Relaxed structures from a DFT study of these cases:
- an O vacancy with added N near the interface of amorphous HfO2 on amorphous In3GaZn2O8
- an O vacancy near the interface of amorphous HfO2 on amorphous In3GaZn2O8

They can include metastable forms and reference structures, such as a clean host or a free molecule. Learned potentials proposed many of the starting structures, and made any amorphous part.

A periodic cell (Ga10Hf40In30NO159Zn20, charge +3), relaxed in r2SCAN:
260
Lattice="11 0 0 0 11 0 0 0 26.6804" pbc="T T T"
O 7.904 0.962 0
In 1.738 9.236 0.261
O 4.345 5.704 0.357
O 5.084 10.984 0.519
Ga 0.848 4.079 0.731
O 3.478 8.235 0.753
In 9.63 1.829 0.943
O 10.528 5.392 0.928
Zn 5.092 1.865 1.041
O 0.415 7.779 1.139
Zn 6.922 7.385 1.427
O 6.98 5.282 1.454
O 7.438 9.628 1.483
O 8.868 7.33 1.62
In 9.63 9.399 1.791
O 0.577 2.612 1.898
O 0.721 10.201 1.909
In 1.884 0.943 1.974
O 1.938 5.012 2.031
In 4.877 9.483 1.966
In 3.668 6.483 2.134
Zn 7.228 0.411 2.22
In 8.877 5.254 2.319
O 3.572 2.153 2.353
Ga 0.737 6.444 2.404
O 9.237 0.415 2.497
Zn 5.907 4.106 2.494
O 6.365 2.244 2.571
O 9.115 3.19 2.761
O 5.405 7.585 2.78
O 3.16 10.413 2.947
Zn 3.014 3.75 3.264
O 2.123 7.297 3.337
O 4.572 4.993 3.542
O 5.84 10.677 3.544
Zn 4.342 0.894 3.732
O 10.53 5.876 3.678
In 1.576 9.234 3.696
In 10.976 3.426 3.905
O 10.299 9.099 3.886
Zn 7.753 2.368 3.961
O 0.713 1.304 4.193
O 7.907 5.64 4.223
In 10.01 0.134 4.513
In 9.278 7.389 4.639
In 5.829 6.581 4.655
O 1.879 3.746 4.861
O 8.067 0.654 5.005
O 7.323 8.078 4.974
In 6.678 9.942 5.331
O 3.617 1.449 5.391
O 9.848 3.709 5.626
O 7.133 3.078 5.688
O 3.924 6.934 5.705
Ga 8.135 4.66 5.815
O 1.87 9.259 5.763
In 1.643 1.546 6.074
In 2.733 5.242 6.055
O 6.363 5.492 6.367
O 4.77 9.756 6.365
O 10.805 0.208 6.529
O 9.912 8.104 6.51
Ga 3.391 8.496 6.493
Ga 4.279 0.488 6.805
Zn 5.545 3.584 6.765
In 7.688 1.393 6.987
Zn 0.349 9.321 6.966
O 1.138 5.59 7.299
O 7.475 10.318 7.272
O 5.615 1.587 7.401
O 3.869 4.193 7.424
O 8.885 5.452 7.381
In 10.63 4.155 7.58
O 2.747 0.497 7.821
O 0.957 2.482 7.906
Ga 9.181 7.2 7.868
O 9.144 2.407 8.038
Zn 6.549 6.065 8.155
O 2.898 8.209 8.28
In 10.581 0.903 8.499
O 6.444 4.141 8.809
Zn 1.743 6.678 8.759
O 7.675 7.55 8.893
O 0.511 9.931 8.947
O 10.725 7.154 8.965
In 6.916 9.659 9.115
Zn 2.252 2.073 9.322
Zn 5.432 1.357 9.38
In 4.41 4.505 9.438
In 2.751 9.992 9.376
O 4.913 10.455 9.647
O 7.299 1.25 9.674
In 8.078 3.307 9.679
O 10.049 4.295 9.766
O 5.364 6.442 9.799
O 4.066 2.531 9.906
O 8.769 9.94 10.079
O 2.779 5.673 10.157
N 10.629 7.456 10.38
Ga 10.444 9.413 10.368
O 10.386 1.077 10.556
O 2.368 0.54 10.713
O 0.987 7.411 10.793
Ga 9.902 5.744 10.917
In 6.965 7.074 11.059
In 3.908 7.157 11.141
O 6.421 9.015 11.138
O 1.655 2.989 11.153
In 8.381 0.627 11.336
O 8.181 5.553 11.487
O 3.291 9.08 11.457
In 10.628 2.929 11.615
Ga 4.991 10.121 11.613
O 8.501 2.789 11.717
In 3.627 1.986 11.939
Zn 0.954 0.444 12.015
In 2.054 4.835 12.021
O 4.049 4.095 12.138
O 10.961 9.715 12.146
O 5.438 0.884 12.237
O 10.909 5.051 12.263
O 5.457 6.744 12.613
In 1.427 8.301 12.77
Zn 8.067 4.189 13.009
O 2.688 6.601 13.101
O 10.836 1.522 13.245
O 8.075 10.763 13.154
Ga 4.969 5.093 13.336
O 2.548 0.985 13.514
O 5.091 9.81 13.57
O 10.717 7.408 13.697
O 6.396 4.084 13.833
In 9.482 9.175 13.843
O 1.365 4.009 13.98
Zn 5.989 8.101 14.01
O 7.887 7.867 14.079
Hf 6.284 0.399 14.27
Hf 10.976 5.57 14.417
Zn 3.353 10.356 14.404
O 9.312 4.386 14.451
Hf 1.282 2.211 14.665
O 2.243 8.739 14.662
Zn 9.729 0.823 14.848
O 4.284 5.269 15.049
O 5.183 1.931 15.112
O 10.811 10.151 15.204
Hf 3.15 6.991 15.372
O 7.955 0.431 15.517
Zn 8.238 6.746 15.599
O 4.922 7.942 15.639
O 10.601 2.299 15.783
Hf 5.813 3.89 15.826
O 1.461 5.948 15.832
O 5.56 10.649 16.053
O 2.504 2.498 16.224
O 9.961 5.944 16.225
O 2.761 10.886 16.202
O 7.501 2.827 16.407
O 6.913 5.484 16.375
Hf 9.301 3.822 16.497
Hf 1.205 9.605 16.682
Hf 4.235 1.185 16.848
O 7.612 7.954 17.066
O 2.411 7.9 17.238
Hf 5.769 8.925 17.219
Hf 7.776 0.984 17.428
O 4.647 3.39 17.377
O 10.705 8.23 17.456
O 0.148 4.143 17.603
Hf 0.606 6.394 17.703
O 9.425 10.71 17.737
Hf 2.027 3.339 17.957
O 9.268 2.142 18.233
O 8.632 4.686 18.203
O 5.892 1.251 18.272
Hf 7.055 6.022 18.365
O 5.24 7.383 18.411
Hf 8.973 8.82 18.409
O 1.193 10.633 18.436
O 4.411 9.928 18.482
O 7.152 10.036 18.503
O 3.327 1.85 18.663
O 2.18 5.21 18.724
O 0.887 2.137 19.135
Hf 10.473 0.572 19.262
O 5.976 4.797 19.349
Hf 3.575 8.169 19.416
Hf 5.221 2.981 19.452
Hf 10.052 3.707 19.484
O 10.659 5.872 19.531
O 8.295 7.19 19.524
O 1.474 7.721 19.74
O 9.971 9.482 20.049
Hf 5.86 10.696 20.05
Hf 2.474 0.666 20.103
O 6.834 2.394 20.461
O 4.492 1.042 20.72
O 9.807 1.965 20.721
O 8.69 4.513 20.74
Hf 1.521 5.794 20.679
O 3.608 6.582 20.677
O 2.684 9.712 20.746
O 5.035 9.027 20.88
O 0.613 0.183 21.015
O 0.494 3.996 21.047
O 4.28 3.682 21.138
Hf 9.271 6.359 21.186
Hf 0.676 9.069 21.221
O 7.295 10.636 21.383
O 2.284 1.916 21.719
O 0.097 6.982 21.894
Hf 7.471 3.447 21.978
Hf 0.305 2.139 22.107
O 8.005 7.627 22.113
Hf 4.403 5.486 22.228
O 6.416 5.179 22.396
O 2.258 5.635 22.56
Hf 3.892 9.113 22.618
Hf 4.136 2.141 22.661
Hf 8.192 9.539 22.689
O 1.955 8.556 22.838
O 10.208 9.398 22.82
O 4.188 0.014 23.115
O 8.867 5.394 23.099
O 6.18 2.338 23.237
O 8.877 2.62 23.28
O 4.815 7.358 23.279
O 4.032 4.043 23.624
O 0.594 0.671 23.734
O 0.436 3.249 23.819
Hf 7.25 6.585 23.821
Hf 1.353 6.858 23.86
O 7.268 8.649 24.288
O 8.606 10.931 24.278
Hf 9.723 4.2 24.546
O 3.213 1.825 24.561
Hf 7.501 1.714 24.7
Hf 10.5 10.246 24.711
O 6.127 0.185 24.928
O 10.928 5.901 24.925
O 3.741 9.178 24.872
O 5.748 5.777 25.015
O 2.806 6.291 25.077
Hf 4.124 0.105 25.263
Hf 1.177 1.889 25.276
O 0.582 8.495 25.254
O 8.06 3.504 25.517
O 8.393 6.267 25.523
Hf 3.883 4.291 25.599
Hf 4.485 7.362 25.619
Hf 7.273 9.883 26.086
O 10.845 0.566 26.219
O 10.608 3.126 26.197
O 9.29 9.145 26.232
O 5.336 3.108 26.303
O 2.187 3.498 26.289
Zn 6.775 4.688 26.319
Hf 10.032 7.111 26.364
O 2.389 0.295 26.509
O 6.038 8.278 26.58

A periodic cell (Ga10Hf40In30NO159Zn20, charge +3, net moment 2 μB), relaxed in r2SCAN:
260
Lattice="11 0 0 0 11 0 0 0 26.6804" pbc="T T T"
In 1.749 9.241 0.247
O 4.378 5.71 0.331
O 5.069 0.004 0.522
Ga 0.874 4.072 0.723
O 3.491 8.243 0.749
In 9.661 1.824 0.929
O 10.555 5.391 0.927
Zn 5.079 1.874 1.039
O 0.441 7.783 1.156
Zn 6.948 7.406 1.41
O 7.009 5.295 1.457
O 7.442 9.629 1.475
O 8.89 7.332 1.649
In 9.653 9.386 1.789
In 1.916 0.953 1.95
O 0.598 2.617 1.904
O 0.746 10.206 1.925
O 1.974 5.013 2.02
In 4.89 9.494 1.954
In 3.695 6.488 2.098
Zn 7.245 0.425 2.194
In 8.904 5.25 2.326
O 3.582 2.181 2.392
Zn 5.904 4.097 2.433
Ga 0.783 6.442 2.406
O 9.262 0.398 2.463
O 6.385 2.248 2.557
O 9.147 3.196 2.8
O 5.42 7.593 2.776
O 3.172 10.424 2.97
Zn 3.033 3.785 3.319
O 2.18 7.28 3.371
O 4.612 5.019 3.523
O 5.842 10.683 3.543
O 10.574 5.867 3.669
In 1.604 9.219 3.698
Zn 4.353 0.908 3.755
In 0.005 3.489 3.939
O 10.334 9.102 3.932
Zn 7.737 2.415 3.975
O 0.688 1.382 4.231
O 7.972 5.619 4.276
In 10.008 0.163 4.476
In 5.915 6.526 4.585
In 9.307 7.374 4.639
O 1.912 3.866 4.918
O 7.34 8.078 4.936
O 8.08 0.698 4.957
In 6.707 9.956 5.301
O 3.606 1.416 5.418
O 7.18 3.077 5.741
O 9.905 3.841 5.686
O 1.859 9.15 5.792
Ga 8.145 4.66 5.919
In 1.625 1.458 6.093
O 4.147 6.928 6.083
In 2.76 5.268 6.215
O 6.375 5.451 6.355
O 10.768 0.145 6.52
O 4.83 9.745 6.527
O 9.9 7.86 6.592
Ga 3.387 8.537 6.607
Ga 4.265 0.5 6.871
Zn 5.623 3.563 6.945
Zn 0.24 9.227 6.903
In 7.744 1.389 6.993
O 7.595 10.303 7.175
O 5.658 1.526 7.389
O 1.171 5.742 7.464
In 10.733 4.205 7.581
O 3.955 4.293 7.561
O 8.774 5.315 7.635
Zn 5.646 6.544 7.711
O 2.654 0.42 7.752
O 0.946 2.459 7.869
Ga 8.827 7.175 7.875
O 9.121 2.422 8.13
O 7.15 7.738 8.431
O 2.966 8.202 8.412
In 10.546 0.869 8.49
O 0.387 9.792 8.875
In 6.518 9.764 8.855
O 6.353 3.583 9.007
Zn 1.765 6.704 8.997
Zn 2.191 2.087 9.322
Zn 5.68 1.603 9.427
In 2.662 10.031 9.391
In 8.276 3.875 9.538
O 7.322 0.615 9.6
O 5.409 6.238 9.624
O 9.592 7.355 9.556
O 4.722 10.646 9.615
In 4.429 4.383 9.651
O 10.384 4.389 9.706
O 4.011 2.394 9.88
Ga 10.669 8.803 10.247
O 2.883 5.75 10.297
O 10.319 1.062 10.513
O 2.182 0.553 10.677
Ga 10.262 5.983 10.718
In 7.106 7.035 10.658
O 0.781 7.32 10.7
N 8.714 9.488 10.729
O 5.926 8.749 10.754
In 4.142 7.302 10.982
O 1.704 3.044 11.125
O 8.379 5.546 11.181
In 8.356 0.822 11.333
O 3.193 9.08 11.443
O 8.527 2.919 11.489
In 10.675 2.999 11.548
Ga 4.935 10.164 11.527
O 8.43 8.663 11.628
Zn 0.739 0.346 11.903
In 3.556 1.916 11.912
O 0 9.547 12.016
O 4.141 4.035 12.056
In 2.143 4.842 12.092
O 5.445 0.888 12.181
O 10.959 5.111 12.216
O 5.611 6.676 12.444
In 1.511 8.227 12.708
Zn 8.16 4.32 12.847
O 10.818 1.534 13.147
O 8.149 0.002 13.188
Ga 5.088 5.071 13.224
O 2.73 6.565 13.208
O 5.146 9.751 13.439
O 2.582 0.937 13.516
O 6.52 4.077 13.743
O 10.799 7.379 13.714
In 9.551 9.112 13.769
O 1.353 3.914 13.946
Zn 6.024 8.022 13.898
Hf 6.262 0.364 14.237
O 7.91 7.949 14.201
O 9.335 4.393 14.383
Hf 0.023 5.529 14.387
Zn 3.4 10.3 14.41
Hf 1.253 2.101 14.636
Zn 9.591 0.79 14.747
O 2.263 8.718 14.662
O 4.367 5.223 14.938
O 5.208 1.922 15.046
O 10.804 10.173 15.132
Hf 3.179 6.931 15.316
O 7.849 0.27 15.579
Zn 8.288 6.746 15.609
O 4.96 7.879 15.555
O 10.527 2.229 15.711
Hf 5.861 3.868 15.729
O 1.51 5.871 15.838
O 5.356 10.584 15.936
O 2.49 2.534 16.177
O 9.996 5.915 16.201
O 2.663 10.948 16.16
O 7.538 2.766 16.336
O 6.98 5.426 16.333
Hf 9.3 3.802 16.443
Hf 1.193 9.595 16.621
Hf 4.206 1.212 16.772
O 7.591 7.898 17.091
Hf 5.753 8.895 17.149
O 2.394 7.892 17.218
O 4.713 3.367 17.302
Hf 7.786 0.968 17.43
O 10.685 8.213 17.418
O 0.134 4.101 17.57
Hf 0.613 6.387 17.665
O 9.43 10.681 17.736
Hf 2.003 3.333 17.92
O 5.878 1.217 18.206
O 9.288 2.117 18.225
O 8.628 4.643 18.18
Hf 7.065 5.993 18.324
O 5.207 7.356 18.331
Hf 8.964 8.797 18.389
O 4.403 9.888 18.446
O 7.136 10.013 18.448
O 1.192 10.601 18.42
O 3.333 1.862 18.617
O 2.178 5.19 18.703
O 0.895 2.112 19.116
Hf 10.482 0.546 19.242
O 5.965 4.785 19.321
Hf 5.228 2.96 19.391
Hf 3.558 8.142 19.353
Hf 10.05 3.682 19.456
O 10.664 5.847 19.502
O 8.292 7.153 19.508
O 1.466 7.699 19.717
Hf 2.479 0.646 20.047
O 9.965 9.443 20.043
Hf 5.85 10.654 20
O 6.843 2.368 20.402
O 3.61 6.561 20.642
O 4.496 1.015 20.671
O 9.814 1.944 20.712
O 8.706 4.492 20.737
Hf 1.525 5.774 20.652
O 2.689 9.692 20.714
O 5.038 8.994 20.843
O 0.625 0.163 20.995
O 0.506 3.974 21.025
O 4.313 3.654 21.111
Hf 9.282 6.344 21.157
Hf 0.684 9.051 21.192
O 7.292 10.603 21.339
O 2.301 1.892 21.681
Hf 7.463 3.414 21.933
O 0.108 6.963 21.877
Hf 0.326 2.123 22.071
O 8.016 7.618 22.091
Hf 4.42 5.465 22.182
O 6.436 5.163 22.374
O 2.275 5.617 22.538
Hf 4.145 2.118 22.622
Hf 3.9 9.1 22.572
Hf 8.203 9.53 22.657
O 1.963 8.543 22.818
O 10.219 9.387 22.808
O 8.896 5.406 23.097
O 4.212 10.996 23.091
O 6.189 2.31 23.213
O 8.869 2.619 23.263
O 4.815 7.347 23.256
O 4.053 4.029 23.597
O 0.61 0.655 23.719
O 0.44 3.23 23.797
Hf 7.278 6.575 23.797
Hf 1.371 6.841 23.83
O 7.288 8.641 24.27
O 8.617 10.922 24.266
O 3.223 1.809 24.534
Hf 9.736 4.19 24.522
Hf 7.513 1.713 24.684
Hf 10.514 10.235 24.689
O 6.141 0.179 24.932
O 10.95 5.889 24.916
O 3.744 9.173 24.858
O 5.773 5.777 24.992
O 2.825 6.281 25.062
Hf 4.139 0.096 25.241
Hf 1.19 1.883 25.252
O 0.595 8.481 25.251
O 8.075 3.501 25.508
O 8.412 6.276 25.527
Hf 3.898 4.295 25.569
Hf 4.505 7.363 25.581
Hf 7.303 9.875 26.067
O 10.865 0.558 26.203
O 10.63 3.125 26.188
O 9.312 9.135 26.235
O 5.348 3.127 26.314
O 2.209 3.492 26.272
Zn 6.802 4.707 26.307
Hf 10.064 7.095 26.354
O 2.405 0.298 26.506
O 6.048 8.284 26.566
O 7.927 0.959 26.671

A periodic cell (Ga10Hf40In30NO159Zn20, charge +3, net moment 2 μB), relaxed in r2SCAN:
260
Lattice="11 0 0 0 11 0 0 0 26.6804" pbc="T T T"
In 1.76 9.246 0.24
O 4.393 5.72 0.324
O 5.082 0.01 0.505
Ga 0.883 4.079 0.719
O 3.503 8.252 0.741
In 9.674 1.83 0.92
O 10.56 5.393 0.91
Zn 5.08 1.879 1.033
O 0.459 7.779 1.149
O 7.027 5.307 1.442
Zn 6.96 7.409 1.397
O 7.438 9.635 1.47
O 8.903 7.335 1.625
In 9.662 9.381 1.778
In 1.928 0.955 1.945
O 0.621 2.619 1.9
In 4.908 9.505 1.941
O 0.759 10.206 1.912
O 1.994 5.035 1.989
In 3.708 6.504 2.092
Zn 7.261 0.444 2.162
In 8.922 5.25 2.311
O 9.283 0.391 2.436
O 3.6 2.18 2.399
Zn 5.909 4.108 2.404
Ga 0.799 6.445 2.407
O 6.41 2.263 2.513
O 9.176 3.197 2.772
O 5.436 7.608 2.764
O 3.189 10.428 2.959
Zn 3.044 3.803 3.289
O 2.191 7.284 3.385
O 4.63 5.03 3.502
O 5.843 10.708 3.531
O 10.589 5.856 3.663
In 1.615 9.227 3.687
Zn 4.338 0.91 3.771
Zn 7.754 2.447 3.926
In 0.029 3.46 3.946
O 10.35 9.086 3.919
O 0.73 1.352 4.237
O 7.987 5.605 4.264
In 10.035 0.147 4.447
In 5.941 6.522 4.561
In 9.338 7.358 4.638
O 8.105 0.724 4.883
O 1.925 3.901 4.868
O 7.373 8.072 4.913
In 6.761 9.959 5.232
O 3.617 1.371 5.471
O 7.149 3.083 5.705
O 9.883 3.768 5.681
O 1.894 9.272 5.789
Ga 8.148 4.655 5.907
In 1.627 1.276 6.13
O 4.142 6.963 6.057
In 2.736 5.292 6.173
O 6.386 5.462 6.347
O 10.772 0.088 6.522
O 9.922 7.812 6.608
Ga 3.393 8.573 6.602
O 4.922 9.733 6.64
Ga 4.329 0.506 6.912
In 7.797 1.417 6.889
Zn 5.632 3.593 6.929
Zn 0.257 9.175 6.935
O 7.731 10.326 7.085
O 1.135 5.68 7.433
O 5.725 1.523 7.454
O 3.994 4.386 7.548
In 10.754 4.111 7.566
O 8.783 5.263 7.641
Zn 5.488 6.542 7.642
Ga 8.801 7.126 7.848
O 2.761 0.347 7.865
O 0.966 2.349 7.888
O 9.119 2.375 8.147
O 7.072 7.692 8.311
O 2.82 8.149 8.339
In 10.518 0.79 8.507
In 6.544 9.763 8.634
O 0.296 9.728 8.935
Zn 1.663 6.663 8.973
O 6.348 3.693 9.06
Zn 2.257 1.953 9.313
Zn 5.853 1.743 9.474
In 8.316 3.829 9.537
In 2.658 9.887 9.453
In 4.363 4.38 9.64
O 5.244 6.378 9.627
O 9.418 7.322 9.61
O 7.281 0.52 9.657
O 10.415 4.354 9.706
O 4.838 9.937 9.795
O 4.09 2.326 9.875
O 2.754 5.664 10.274
Ga 10.501 8.781 10.319
In 7.097 6.84 10.448
O 10.339 0.995 10.537
O 2.297 0.456 10.715
Ga 10.243 5.941 10.727
O 0.677 7.305 10.691
N 7.506 8.924 10.904
O 1.742 2.963 11.127
In 3.95 7.157 11.135
O 8.736 9.455 11.062
O 8.375 5.462 11.201
In 8.378 0.735 11.373
O 8.527 2.849 11.469
In 10.685 2.943 11.521
O 3.175 9.006 11.548
Ga 4.894 10.175 11.656
O 6.707 9.37 11.829
Zn 0.807 0.335 11.925
In 3.578 1.937 11.934
O 4.161 4.09 12.017
In 2.107 4.771 12.122
O 10.998 9.555 12.058
O 5.422 0.909 12.209
O 10.946 5.059 12.226
O 5.647 6.741 12.372
In 1.456 8.201 12.741
Zn 8.167 4.227 12.846
O 10.856 1.538 13.141
O 2.771 6.562 13.132
Ga 5.12 5.119 13.202
O 8.208 0.153 13.322
O 2.564 0.954 13.523
O 5.024 9.808 13.547
O 6.51 4.084 13.732
O 10.754 7.358 13.706
In 9.562 9.169 13.756
Zn 6.04 8.087 13.867
O 1.352 3.91 13.98
O 7.935 7.973 14.121
Hf 6.239 0.385 14.297
O 9.314 4.372 14.394
Hf 10.993 5.512 14.394
Zn 3.322 10.323 14.443
Hf 1.227 2.086 14.658
O 2.23 8.694 14.68
Zn 9.536 0.807 14.787
O 4.378 5.256 14.909
O 5.189 1.941 15.055
O 10.797 10.19 15.16
Hf 3.187 6.96 15.34
O 4.983 7.894 15.539
Zn 8.282 6.783 15.574
O 7.786 0.2 15.672
O 10.496 2.221 15.722
Hf 5.853 3.885 15.725
O 1.502 5.899 15.813
O 5.308 10.613 15.984
O 2.482 2.551 16.19
O 9.977 5.924 16.195
O 2.619 10.974 16.176
O 7.518 2.753 16.328
O 6.999 5.431 16.311
Hf 9.271 3.806 16.454
Hf 1.171 9.6 16.648
Hf 4.185 1.233 16.794
O 7.595 7.92 17.067
O 2.41 7.895 17.223
Hf 5.753 8.921 17.152
O 4.712 3.383 17.299
O 10.682 8.216 17.427
Hf 7.766 0.976 17.473
O 0.125 4.113 17.558
Hf 0.603 6.383 17.657
O 9.422 10.694 17.763
Hf 1.992 3.344 17.93
O 5.859 1.229 18.229
O 9.283 2.136 18.229
O 8.616 4.653 18.183
Hf 7.06 6.01 18.309
O 5.208 7.371 18.319
Hf 8.957 8.806 18.395
O 1.183 10.603 18.44
O 4.393 9.897 18.461
O 7.125 10.013 18.469
O 3.326 1.883 18.632
O 2.17 5.207 18.689
O 0.884 2.12 19.116
Hf 10.476 0.559 19.259
O 5.957 4.809 19.305
Hf 5.227 2.982 19.399
Hf 3.556 8.149 19.356
Hf 10.046 3.693 19.458
O 10.66 5.859 19.494
O 8.282 7.161 19.498
O 1.469 7.712 19.719
Hf 5.836 10.656 20.017
Hf 2.476 0.656 20.061
O 9.957 9.442 20.054
O 6.847 2.4 20.402
O 3.611 6.561 20.633
O 4.494 1.029 20.68
O 9.809 1.958 20.717
O 8.705 4.506 20.73
Hf 1.525 5.787 20.651
O 2.69 9.704 20.721
O 5.036 8.991 20.851
O 0.621 0.173 21.004
O 0.508 3.986 21.017
O 4.308 3.668 21.11
Hf 9.282 6.356 21.152
Hf 0.684 9.059 21.196
O 7.29 10.62 21.342
O 2.299 1.906 21.685
Hf 7.473 3.431 21.941
O 0.109 6.969 21.871
Hf 0.322 2.135 22.08
O 8.019 7.627 22.084
Hf 4.422 5.478 22.184
O 6.438 5.176 22.367
O 2.277 5.626 22.533
Hf 4.15 2.13 22.623
Hf 3.897 9.109 22.58
Hf 8.209 9.54 22.652
O 1.961 8.55 22.819
O 10.225 9.39 22.807
O 4.215 0.006 23.086
O 8.897 5.406 23.085
O 6.196 2.323 23.209
O 8.883 2.625 23.261
O 4.812 7.355 23.254
O 4.057 4.04 23.594
O 0.613 0.666 23.714
O 0.45 3.245 23.795
Hf 7.286 6.584 23.794
Hf 1.377 6.848 23.832
O 7.296 8.649 24.26
O 8.626 10.93 24.257
O 3.231 1.818 24.529
Hf 9.742 4.199 24.523
Hf 7.522 1.717 24.679
Hf 10.52 10.241 24.688
O 6.15 0.183 24.916
O 10.957 5.894 24.908
O 3.747 9.181 24.853
O 5.781 5.785 24.982
O 2.83 6.287 25.06
Hf 4.147 0.105 25.235
O 0.602 8.486 25.247
Hf 1.2 1.888 25.25
O 8.08 3.507 25.502
O 8.425 6.278 25.512
Hf 3.904 4.303 25.567
Hf 4.513 7.369 25.578
Hf 7.308 9.881 26.058
O 10.876 0.561 26.198
O 10.639 3.128 26.181
O 9.317 9.141 26.225
O 5.352 3.132 26.304
O 2.218 3.495 26.267
Zn 6.807 4.712 26.298
Hf 10.074 7.101 26.351
O 2.415 0.307 26.497
O 6.06 8.287 26.55
O 7.936 0.961 26.659
